Relaxed crystal structures

BaHg2Tl2 (P42/mnm), relaxed in r2SCAN:
{"group": "P4_2/mnm", "cell": {"a": 10.844, "c": 5.185}, "sites": [["Ba", "4f", 0.1498, 0.1498, 0], ["Hg", "4f", 0.4041, 0.4041, 0], ["Hg", "4g", 0.1834, 0.8166, 0], ["Tl", "8i", 0.1396, 0.5334, 0]]}

BaTlPb (P3m1), relaxed in r2SCAN:
{"group": "P3m1", "cell": {"a": 5.053, "c": 5.064}, "sites": [["Ba", "1a", 0, 0, 0], ["Tl", "1b", "1/3", "2/3", 0.6063], ["Pb", "1c", "2/3", "1/3", 0.4214]]}

KBaTl4 (P-6m2), relaxed in r2SCAN:
{"group": "P-6m2", "cell": {"a": 5.297, "c": 8.416}, "sites": [["Ba", "1a", 0, 0, 0], ["K", "1b", 0, 0, 0.5], ["Tl", "2h", "1/3", "2/3", 0.2136], ["Tl", "2i", "2/3", "1/3", 0.295]]}

BaHgTl (P63/mmc), relaxed in r2SCAN:
{"group": "P6_3/mmc", "cell": {"a": 5.25, "c": 8.37}, "sites": [["Ba", "2a", 0, 0, 0], ["Hg", "2c", "1/3", "2/3", 0.25], ["Tl", "2d", "1/3", "2/3", 0.75]]}

RbBaTl4 (P6/mmm), relaxed in r2SCAN:
{"group": "P6/mmm", "cell": {"a": 5.424, "c": 8.875}, "sites": [["Rb", "1a", 0, 0, 0], ["Ba", "1b", 0, 0, 0.5], ["Tl", "4h", "1/3", "2/3", 0.3042]]}

K2BaTl6 (P63/m), relaxed in r2SCAN:
{"group": "P6_3/m", "cell": {"a": 9.245, "c": 8.218}, "sites": [["K", "2a", 0, 0, 0.25], ["Ba", "2c", "1/3", "2/3", 0.25], ["K", "2d", "2/3", "1/3", 0.25], ["Tl", "12i", 0.3341, 0.0038, 0.0359]]}

Ba2CdTl3 (P3m1), relaxed in r2SCAN:
{"group": "P3m1", "cell": {"a": 5.239, "c": 8.701}, "sites": [["Ba", "1a", 0, 0, 0.255], ["Ba", "1a", 0, 0, 0.743], ["Tl", "1b", "1/3", "2/3", 0.0421], ["Tl", "1c", "2/3", "1/3", 0.9503], ["Cd", "1b", "1/3", "2/3", 0.4798], ["Tl", "1c", "2/3", "1/3", 0.5241]]}

Ba2HgTl3 (P3m1), relaxed in r2SCAN:
{"group": "P3m1", "cell": {"a": 5.239, "c": 8.678}, "sites": [["Ba", "1a", 0, 0, 0.257], ["Ba", "1a", 0, 0, 0.7399], ["Tl", "1b", "1/3", "2/3", 0.0387], ["Tl", "1c", "2/3", "1/3", 0.9477], ["Hg", "1b", "1/3", "2/3", 0.4803], ["Tl", "1c", "2/3", "1/3", 0.5233]]}
